Relaxed structures from a DFT study of P substituting for Al at the coincidence interface of RuAl(110) with Ti-terminated TiN(111)

They can include metastable forms and reference structures, such as a clean host or a free molecule. Learned potentials proposed many of the starting structures, and made any amorphous part.

A slab (Al77N63PRu78Ti84, net moment 15.1 μB), relaxed in r2SCAN with the first 68 atoms held:
303
Lattice="-2.9827 8.4365 0 -17.8964 -4.2182 0 0 0 33.09" pbc="T T F"
N -14.542 -3.151 12.512
N -12.57 -0.913 12.497
N -15.535 -0.338 12.491
N -18.515 0.248 12.505
N -10.617 1.309 12.548
N -13.598 1.882 12.526
N -16.556 2.457 12.535
N -11.647 4.104 12.512
N -14.607 4.693 12.485
N -3.623 5.074 12.537
N -17.485 -2.55 12.551
N -9.612 -1.518 12.564
N -4.587 0.071 12.612
N -7.617 0.705 12.587
N -2.596 2.283 12.603
N -5.631 2.909 12.602
N -19.497 3.048 12.554
N -8.658 3.514 12.564
N -6.622 5.694 12.595
N -9.627 6.313 12.62
N -4.571 7.875 12.579
Ti -11.995 2.434 13.645
Ti -12.896 -2.577 13.671
Ti -15.791 -1.997 13.681
Ti -18.78 -1.41 13.663
Ti -7.98 -0.923 13.706
Ti -10.929 -0.317 13.71
Ti -13.887 0.222 13.735
Ti -16.855 0.752 13.744
Ti -19.837 1.321 13.712
Ti -8.972 1.828 13.741
Ti -14.958 3.036 13.662
Ti -3.946 3.429 13.73
Ti -17.883 3.623 13.701
Ti -20.792 4.231 13.72
Ti -12.997 5.222 13.688
Ti -4.922 6.165 13.694
Ti -7.95 6.827 13.738
Ti -2.849 0.608 13.771
Ti -5.904 1.201 13.764
Ti -7.011 4.033 13.758
Ti -10.038 4.619 13.76
Ru -15.47 -3.628 15.797
Ru -12.335 0.42 15.821
Ru -9.36 0.365 15.821
Ru -15.378 0.53 15.838
Ru -18.414 0.641 15.845
Ru -15.34 4.634 15.788
Ru -6.486 0.363 15.936
Ru -0.652 0.641 15.897
Ru -12.19 4.625 15.875
Ru -6.302 4.822 15.922
Ru -3.452 4.836 15.864
Al -13.932 -1.593 16.047
Ru -3.638 0.549 16
Ru -9.165 4.659 15.965
Al -10.859 -1.746 16.077
Al -17.003 -1.483 16.068
Al -13.752 2.548 16.07
Al -10.732 2.527 16.069
Al -7.798 2.546 16.138
Al -16.845 2.63 16.089
Al -2.088 2.718 16.123
Al -19.919 2.755 16.115
Al -7.808 -1.767 16.24
Al -4.996 2.647 16.172
Al -4.99 6.977 16.248
Al -7.888 6.814 16.363
Ti -17.89 -4.203 6.531
Ti -12.9 -2.586 6.501
Ti -15.892 -1.993 6.508
Ti -18.882 -1.392 6.531
Ti -7.923 -0.965 6.541
Ti -10.908 -0.364 6.515
Ti -13.898 0.226 6.502
Ti -16.889 0.818 6.509
Ti -19.877 1.419 6.529
Ti -8.919 1.845 6.539
Ti -11.9 2.445 6.516
Ti -14.89 3.04 6.504
Ti -17.882 3.633 6.511
Ti -9.914 4.658 6.541
Ti -12.895 5.257 6.517
Ti -4.961 6.248 6.55
Ti -2.974 0.623 6.551
Ti -5.945 1.236 6.555
Ti -3.969 3.437 6.551
Ti -6.941 4.049 6.556
Ti -7.932 6.863 6.556
N -16.224 -3.674 7.629
N -11.242 -2.048 7.624
N -14.23 -1.455 7.616
N -17.218 -0.861 7.63
N -9.254 0.165 7.648
N -12.239 0.762 7.623
N -15.228 1.354 7.615
N -18.214 1.952 7.63
N -10.25 2.979 7.647
N -13.235 3.574 7.622
N -16.222 4.166 7.616
N -11.243 5.792 7.648
N -6.275 -0.438 7.674
N -1.311 1.149 7.657
N -4.291 1.76 7.676
N -7.271 2.373 7.672
N -2.307 3.96 7.654
N -5.289 4.572 7.675
N -8.266 5.185 7.672
N -3.3 6.775 7.656
N -6.281 7.387 7.677
Ti -14.565 -3.139 8.823
Ti -17.542 -2.546 8.846
Ti -9.59 -1.515 8.845
Ti -12.573 -0.921 8.824
Ti -15.559 -0.326 8.828
Ti -18.543 0.272 8.846
Ti -10.586 1.294 8.848
Ti -13.571 1.888 8.825
Ti -16.552 2.481 8.828
Ti -19.532 3.083 8.848
Ti -14.569 4.705 8.827
Ti -4.623 0.086 8.899
Ti -7.605 0.695 8.877
Ti -2.628 2.278 8.875
Ti -5.613 2.891 8.889
Ti -8.599 3.507 8.881
Ti -11.586 4.111 8.85
Ti -3.628 5.094 8.871
Ti -6.613 5.707 8.886
Ti -9.594 6.317 8.874
Ti -4.621 7.908 8.875
N -12.906 -2.599 10.072
N -15.878 -2.01 10.081
N -18.864 -1.41 10.103
N -7.937 -0.978 10.125
N -10.921 -0.377 10.089
N -13.901 0.212 10.071
N -2.961 0.61 10.137
N -16.877 0.803 10.078
N -5.95 1.226 10.148
N -19.859 1.403 10.101
N -8.936 1.835 10.119
N -11.922 2.431 10.083
N -14.906 3.019 10.069
N -3.962 3.416 10.127
N -17.876 3.614 10.081
N -6.954 4.036 10.137
N -20.852 4.217 10.106
N -9.935 4.65 10.119
N -12.913 5.249 10.086
N -4.951 6.236 10.129
N -7.938 6.85 10.146
Ti -16.206 -3.687 11.35
Ti -11.242 -2.051 11.326
Ti -14.215 -1.462 11.312
Ti -17.205 -0.879 11.325
Ti -12.261 0.762 11.333
Ti -15.223 1.345 11.343
Ti -10.279 2.971 11.347
Ti -13.266 3.564 11.31
Ti -16.227 4.158 11.315
Ti -6.28 -0.448 11.389
Ti -9.279 0.169 11.362
Ti -1.287 1.131 11.378
Ti -4.27 1.754 11.418
Ti -18.197 1.917 11.35
Ti -7.277 2.36 11.392
Ti -2.309 3.938 11.36
Ti -5.303 4.562 11.386
Ti -8.296 5.195 11.407
Ti -11.267 5.785 11.373
Ti -3.272 6.752 11.365
Ti -6.266 7.378 11.399
Al -16.865 4.733 18.048
Al -16.9 -3.651 18.085
Ru -15.395 -1.578 18.088
Ru -12.379 -1.638 18.081
Ru -18.389 -1.537 18.135
Al -10.865 0.449 18.071
Al -16.878 0.546 18.073
Al -13.863 0.484 18.055
Ru -15.346 2.604 18.098
Ru -12.338 2.562 18.109
Ru -9.369 2.567 18.146
Ru -18.372 2.663 18.112
Al -13.846 4.675 18.059
Al -1.973 4.784 18.1
Ru -9.387 -1.673 18.151
Al -7.915 0.463 18.151
Al -4.972 0.511 18.223
Al -1.991 0.568 18.169
Ru -6.416 2.604 18.187
Ru -3.459 2.655 18.173
Al -10.843 4.656 18.152
Al -7.851 4.698 18.205
Al -4.913 4.751 18.168
Ru -3.454 6.901 18.183
Ru -9.394 6.781 18.277
Ru -6.409 6.863 18.28
Al -16.863 -1.58 20.23
Al -13.875 -1.605 20.206
Al -10.898 -1.627 20.236
Ru -18.356 0.532 20.219
Ru -15.364 0.511 20.199
Ru -12.384 0.493 20.196
Ru -9.402 0.485 20.238
Ru -0.455 0.541 20.243
Al -16.859 2.625 20.213
Al -13.857 2.599 20.228
Ru -18.353 4.744 20.199
Ru -15.364 4.713 20.192
Ru -12.39 4.684 20.225
Al -7.932 -1.628 20.313
Ru -6.436 0.493 20.29
Ru -3.441 0.525 20.291
Al -19.836 2.643 20.265
Al -10.883 2.59 20.264
Al -7.92 2.596 20.299
Al -4.926 2.622 20.294
Al -1.954 2.64 20.273
Ru -9.386 4.688 20.275
Ru -6.405 4.724 20.291
Ru -3.429 4.749 20.258
Al -4.911 6.854 20.334
Al -7.908 6.828 20.36
Al -16.85 -3.7 22.335
Ru -15.361 -1.599 22.336
Ru -12.389 -1.615 22.347
Al -10.903 0.441 22.277
Al -16.852 0.511 22.32
Al -13.865 0.506 22.314
Ru -15.362 2.61 22.323
Al -16.855 4.72 22.312
Al -13.873 4.706 22.327
Al -10.902 4.763 22.297
Ru -18.346 -1.59 22.362
Ru -9.417 -1.618 22.393
Al -7.933 0.501 22.377
Al -4.935 0.509 22.388
Al -1.937 0.519 22.371
Ru -18.34 2.622 22.356
Ru -12.332 2.604 22.425
Ru -6.424 2.614 22.39
Ru -3.437 2.623 22.396
Al -7.916 4.717 22.387
Al -4.919 4.732 22.383
Al -1.938 4.734 22.355
Ru -9.411 6.826 22.422
Ru -6.414 6.84 22.424
Ru -3.421 6.846 22.396
Ru -9.46 2.606 22.461
Al -13.863 -1.589 24.438
Ru -18.336 0.511 24.44
Ru -15.356 0.491 24.423
Ru -12.335 0.572 24.424
Al -13.972 2.612 24.434
P -10.904 2.607 24.411
Ru -12.337 4.644 24.438
Ru -18.34 4.731 24.428
Ru -15.36 4.738 24.425
Al -16.852 -1.603 24.452
Al -10.891 -1.61 24.473
Al -7.938 -1.605 24.499
Ru -6.435 0.486 24.476
Ru -3.434 0.508 24.473
Ru -0.442 0.514 24.457
Ru -9.468 0.574 24.451
Al -19.826 2.619 24.478
Al -16.842 2.617 24.456
Al -7.82 2.612 24.487
Al -4.936 2.614 24.506
Al -1.936 2.619 24.479
Ru -9.466 4.644 24.457
Ru -6.423 4.737 24.48
Ru -3.429 4.725 24.467
Al -7.925 6.816 24.505
Al -4.914 6.839 24.507
Ru -12.288 2.616 26.398
Ru -9.52 2.605 26.421
Al -16.836 -3.711 26.531
Ru -15.349 -1.6 26.537
Ru -12.418 -1.63 26.542
Al -16.841 0.504 26.524
Al -13.851 0.524 26.506
Al -16.862 4.702 26.514
Al -13.864 4.71 26.523
Al -7.947 4.705 26.544
Al -1.925 4.724 26.537
Ru -18.336 -1.604 26.561
Ru -9.419 -1.607 26.566
Al -10.927 0.402 26.595
Al -7.947 0.517 26.551
Al -4.918 0.523 26.553
Al -1.936 0.496 26.55
Ru -18.335 2.609 26.554
Ru -15.351 2.611 26.559
Ru -6.432 2.616 26.604
Ru -3.42 2.621 26.577
Al -4.921 4.727 26.56
Al -10.89 4.825 26.604
Ru -6.428 6.828 26.585
Ru -3.415 6.835 26.582
Ru -9.392 6.854 26.58

A slab (Al77N63PRu78Ti84, net moment 17.8 μB), relaxed in r2SCAN with the first 68 atoms held:
303
Lattice="-2.9827 8.4365 0 -17.8964 -4.2182 0 0 0 33.09" pbc="T T F"
N -14.542 -3.151 12.512
N -12.57 -0.913 12.497
N -15.535 -0.338 12.491
N -18.515 0.248 12.505
N -10.617 1.309 12.548
N -13.598 1.882 12.526
N -16.556 2.457 12.535
N -11.647 4.104 12.512
N -14.607 4.693 12.485
N -3.623 5.074 12.537
N -17.485 -2.55 12.551
N -9.612 -1.518 12.564
N -4.587 0.071 12.612
N -7.617 0.705 12.587
N -2.596 2.283 12.603
N -5.631 2.909 12.602
N -19.497 3.048 12.554
N -8.658 3.514 12.564
N -6.622 5.694 12.595
N -9.627 6.313 12.62
N -4.571 7.875 12.579
Ti -11.995 2.434 13.645
Ti -12.896 -2.577 13.671
Ti -15.791 -1.997 13.681
Ti -18.78 -1.41 13.663
Ti -7.98 -0.923 13.706
Ti -10.929 -0.317 13.71
Ti -13.887 0.222 13.735
Ti -16.855 0.752 13.744
Ti -19.837 1.321 13.712
Ti -8.972 1.828 13.741
Ti -14.958 3.036 13.662
Ti -3.946 3.429 13.73
Ti -17.883 3.623 13.701
Ti -20.792 4.231 13.72
Ti -12.997 5.222 13.688
Ti -4.922 6.165 13.694
Ti -7.95 6.827 13.738
Ti -2.849 0.608 13.771
Ti -5.904 1.201 13.764
Ti -7.011 4.033 13.758
Ti -10.038 4.619 13.76
Ru -15.47 -3.628 15.797
Ru -12.335 0.42 15.821
Ru -9.36 0.365 15.821
Ru -15.378 0.53 15.838
Ru -18.414 0.641 15.845
Ru -15.34 4.634 15.788
Ru -6.486 0.363 15.936
Ru -0.652 0.641 15.897
Ru -12.19 4.625 15.875
Ru -6.302 4.822 15.922
Ru -3.452 4.836 15.864
Al -13.932 -1.593 16.047
Ru -3.638 0.549 16
Ru -9.165 4.659 15.965
Al -10.859 -1.746 16.077
Al -17.003 -1.483 16.068
Al -13.752 2.548 16.07
Al -10.732 2.527 16.069
Al -7.798 2.546 16.138
Al -16.845 2.63 16.089
Al -2.088 2.718 16.123
Al -19.919 2.755 16.115
Al -7.808 -1.767 16.24
Al -4.996 2.647 16.172
Al -4.99 6.977 16.248
Al -7.888 6.814 16.363
P -15.532 -0.165 4.734
Ti -17.89 -4.2 6.534
Ti -12.884 -2.599 6.504
Ti -15.887 -1.962 6.468
Ti -7.917 -0.965 6.54
Ti -10.908 -0.363 6.521
Ti -13.92 0.214 6.477
Ti -2.979 0.628 6.549
Ti -16.871 0.799 6.481
Ti -19.878 1.42 6.535
Ti -8.915 1.844 6.54
Ti -11.9 2.439 6.519
Ti -1.001 2.823 6.534
Ti -14.885 3.035 6.491
Ti -17.884 3.63 6.517
Ti -9.91 4.66 6.542
Ti -12.904 5.25 6.52
Ti -4.966 6.248 6.548
Ti -5.947 1.236 6.555
Ti -3.968 3.433 6.552
Ti -6.941 4.05 6.557
Ti -7.932 6.861 6.56
N -16.228 -3.687 7.621
N -11.241 -2.049 7.627
N -14.227 -1.462 7.606
N -17.221 -0.865 7.619
N -9.251 0.165 7.649
N -12.214 0.768 7.628
N -15.227 1.354 7.622
N -18.234 1.967 7.634
N -10.247 2.978 7.647
N -13.238 3.57 7.621
N -16.218 4.161 7.611
N -11.246 5.79 7.645
N -6.274 -0.439 7.676
N -1.313 1.151 7.657
N -4.293 1.76 7.679
N -7.27 2.374 7.674
N -2.309 3.961 7.657
N -5.289 4.571 7.675
N -8.265 5.185 7.675
N -3.302 6.775 7.658
N -6.283 7.389 7.677
Ti -14.573 -3.14 8.818
Ti -17.536 -2.547 8.845
Ti -9.588 -1.516 8.846
Ti -12.57 -0.917 8.826
Ti -15.56 -0.33 8.82
Ti -18.543 0.277 8.847
Ti -10.58 1.296 8.849
Ti -13.558 1.885 8.828
Ti -16.561 2.484 8.828
Ti -19.536 3.088 8.849
Ti -11.584 4.111 8.85
Ti -14.57 4.702 8.828
Ti -4.624 0.086 8.901
Ti -7.602 0.694 8.878
Ti -2.628 2.279 8.876
Ti -5.614 2.892 8.891
Ti -8.597 3.509 8.883
Ti -3.63 5.094 8.872
Ti -6.612 5.707 8.886
Ti -9.597 6.316 8.875
Ti -4.625 7.909 8.875
N -12.908 -2.598 10.068
N -15.878 -2.012 10.079
N -18.861 -1.408 10.1
N -7.937 -0.978 10.126
N -10.92 -0.378 10.089
N -13.9 0.211 10.07
N -2.962 0.61 10.138
N -16.878 0.803 10.077
N -5.949 1.226 10.149
N -19.86 1.403 10.101
N -8.933 1.836 10.121
N -11.921 2.431 10.083
N -14.906 3.015 10.066
N -3.963 3.417 10.128
N -17.877 3.615 10.081
N -6.954 4.037 10.139
N -20.853 4.22 10.107
N -9.935 4.65 10.12
N -12.913 5.249 10.086
N -4.951 6.237 10.129
N -7.938 6.85 10.146
Ti -11.243 -2.051 11.326
Ti -14.215 -1.461 11.308
Ti -17.206 -0.878 11.321
Ti -12.26 0.761 11.334
Ti -15.223 1.344 11.338
Ti -10.28 2.971 11.346
Ti -13.267 3.564 11.31
Ti -16.226 4.159 11.312
Ti -16.206 -3.686 11.35
Ti -6.28 -0.448 11.39
Ti -9.279 0.169 11.361
Ti -1.286 1.132 11.376
Ti -4.27 1.754 11.418
Ti -18.197 1.917 11.35
Ti -7.278 2.36 11.392
Ti -2.309 3.937 11.359
Ti -5.304 4.562 11.387
Ti -8.296 5.195 11.407
Ti -11.267 5.785 11.375
Ti -3.273 6.752 11.364
Ti -6.266 7.378 11.4
Al -16.899 -3.651 18.088
Ru -9.384 -1.672 18.149
Ru -15.395 -1.576 18.084
Ru -12.378 -1.64 18.076
Ru -18.391 -1.536 18.132
Al -10.868 0.449 18.076
Al -16.877 0.546 18.078
Al -13.86 0.484 18.069
Ru -15.347 2.603 18.092
Ru -12.338 2.56 18.102
Ru -9.367 2.567 18.142
Ru -18.373 2.662 18.11
Al -16.867 4.732 18.051
Al -13.844 4.673 18.066
Al -1.972 4.784 18.104
Al -7.919 0.464 18.159
Al -4.971 0.513 18.223
Al -1.993 0.568 18.17
Ru -6.415 2.605 18.187
Ru -3.46 2.655 18.175
Al -10.841 4.656 18.152
Al -7.853 4.699 18.209
Al -4.912 4.753 18.169
Ru -3.455 6.901 18.184
Ru -9.395 6.784 18.279
Ru -6.41 6.863 18.281
Al -16.872 -1.58 20.218
Al -13.877 -1.603 20.2
Al -10.891 -1.631 20.222
Ru -18.354 0.532 20.228
Ru -15.369 0.51 20.211
Ru -12.374 0.486 20.214
Ru -0.459 0.541 20.246
Al -16.865 2.628 20.203
Al -13.864 2.597 20.212
Al -10.875 2.59 20.239
Ru -18.356 4.748 20.2
Ru -15.366 4.713 20.191
Ru -12.379 4.688 20.227
Al -7.931 -1.629 20.316
Ru -9.413 0.479 20.25
Ru -6.434 0.493 20.293
Ru -3.442 0.527 20.295
Al -19.839 2.645 20.263
Al -7.909 2.597 20.289
Al -4.928 2.623 20.303
Al -1.955 2.642 20.272
Ru -9.389 4.7 20.281
Ru -6.404 4.725 20.294
Ru -3.43 4.75 20.263
Al -4.912 6.854 20.338
Al -7.905 6.831 20.364
Al -16.853 -3.698 22.34
Ru -15.385 -1.583 22.318
Ru -12.369 -1.599 22.319
Al -13.875 0.502 22.337
Ru -15.386 2.602 22.313
Ru -12.365 2.588 22.331
Al -16.861 4.731 22.303
Al -13.878 4.707 22.314
Ru -18.35 -1.589 22.358
Ru -9.416 -1.618 22.376
Al -16.847 0.513 22.362
Al -10.91 0.494 22.384
Al -7.929 0.493 22.382
Al -4.931 0.505 22.393
Al -1.937 0.519 22.377
Ru -18.345 2.625 22.35
Ru -9.4 2.605 22.378
Ru -6.42 2.613 22.411
Ru -3.435 2.624 22.402
Al -10.9 4.711 22.362
Al -7.908 4.721 22.392
Al -4.917 4.733 22.387
Al -1.934 4.737 22.362
Ru -9.409 6.824 22.421
Ru -6.411 6.839 22.433
Ru -3.424 6.848 22.401
Al -13.868 -1.645 24.293
Al -13.89 2.655 24.294
Al -16.877 -1.607 24.436
Al -16.875 2.617 24.434
Ru -18.341 4.738 24.442
Ru -15.37 4.722 24.428
Al -10.884 -1.607 24.451
Al -7.936 -1.605 24.497
Ru -18.33 0.508 24.457
Ru -9.423 0.504 24.474
Ru -6.429 0.506 24.476
Ru -3.432 0.511 24.481
Ru -0.441 0.507 24.465
Al -19.817 2.618 24.481
Al -10.874 2.62 24.453
Al -7.923 2.615 24.506
Al -4.925 2.616 24.513
Al -1.929 2.618 24.491
Ru -12.397 4.707 24.456
Ru -9.411 4.726 24.479
Ru -6.415 4.724 24.485
Ru -3.423 4.727 24.468
Al -7.916 6.837 24.526
Al -4.913 6.834 24.521
Ru -15.315 0.498 24.611
Ru -12.442 0.514 24.623
Ru -15.216 -1.503 26.423
Ru -12.542 -1.495 26.435
Ru -15.218 2.504 26.429
Ru -12.545 2.51 26.429
Al -16.793 -3.66 26.534
Al -16.809 4.628 26.495
Al -10.959 4.673 26.545
Al -1.94 4.712 26.541
Al -13.933 4.821 26.501
Ru -18.329 -1.613 26.574
Ru -9.412 -1.604 26.585
Al -16.934 0.501 26.614
Al -10.821 0.51 26.627
Al -7.911 0.519 26.552
Al -4.948 0.489 26.56
Al -1.932 0.495 26.561
Ru -18.341 2.614 26.571
Ru -9.421 2.627 26.588
Ru -6.419 2.63 26.594
Ru -3.428 2.602 26.588
Al -7.914 4.735 26.567
Al -4.897 4.742 26.559
Ru -9.446 6.807 26.591
Ru -6.414 6.834 26.6
Ru -3.386 6.861 26.584
